Relaxed structures: Y2O

In Y2O, a fraction x of the O atoms was replaced by N. Every composition used one cell of 12 atoms with 4 of these sites, and the atoms and the lattice relaxed.

Y2O (Fddd), relaxed in r2SCAN (VASP):
{"group": "Fddd", "origin": 2, "cell": {"a": 6.718, "b": 6.719, "c": 10.725}, "sites": [["O", "8b", 0.125, 0.125, 0.625], ["Y", "16g", 0.125, 0.125, 0.393]]}

Y2O (Fddd), relaxed in PBEsol (VASP):
{"group": "Fddd", "origin": 2, "cell": {"a": 6.655, "b": 6.658, "c": 10.511}, "sites": [["O", "8b", 0.125, 0.125, 0.625], ["Y", "16g", 0.125, 0.125, 0.3916]]}

Y8O3N (C222), relaxed in PBEsol (VASP):
{"group": "C222", "cell": {"a": 6.685, "b": 10.506, "c": 6.684}, "sites": [["N", "2c", 0, 0.5, 0.5], ["O", "2a", 0, 0, 0], ["O", "4k", 0.25, 0.25, 0.2494], ["Y", "4g", 0, 0.2324, 0], ["Y", "4h", 0, 0.2691, 0.5], ["Y", "8l", 0.2478, 0.4846, 0.2513]]}

Y4ON (F222), relaxed in r2SCAN (VASP):
{"group": "F222", "cell": {"a": 6.77, "b": 6.771, "c": 10.736}, "sites": [["N", "4c", 0.25, 0.25, 0.25], ["O", "4b", 0, 0, 0.5], ["Y", "8g", 0, 0, 0.2646], ["Y", "8h", 0.25, 0.25, 0.022]]}

Y4ON (started in F222), relaxed in PBEsol (VASP):
{"group": "I-4m2", "cell": {"a": 4.75, "c": 10.484}, "sites": [["N", "2d", 0, 0.5, 0.75], ["O", "2b", 0, 0, 0.5], ["Y", "4e", 0, 0, 0.2637], ["Y", "4f", 0, 0.5, 0.52]]}

Y8ON3 (C222), relaxed in PBEsol (VASP):
{"group": "C222", "cell": {"a": 6.746, "b": 10.471, "c": 6.748}, "sites": [["N", "2d", 0, 0, 0.5], ["N", "4k", 0.25, 0.25, 0.2488], ["O", "2b", 0, 0.5, 0], ["Y", "4g", 0, 0.2652, 0], ["Y", "4h", 0, 0.2339, 0.5], ["Y", "8l", 0.2476, 0.0189, 0.2517]]}

Y2N (I41/amd), relaxed in r2SCAN (VASP):
{"group": "I4_1/amd", "origin": 2, "cell": {"a": 4.832, "c": 10.703}, "sites": [["N", "4a", 0, 0.25, 0.875], ["Y", "8e", 0, 0.25, 0.1055]]}

Y2N (I41/amd), relaxed in PBEsol (VASP):
{"group": "I4_1/amd", "origin": 2, "cell": {"a": 4.806, "c": 10.388}, "sites": [["N", "4b", 0, 0.25, 0.375], ["Y", "8e", 0, 0.25, 0.1423]]}
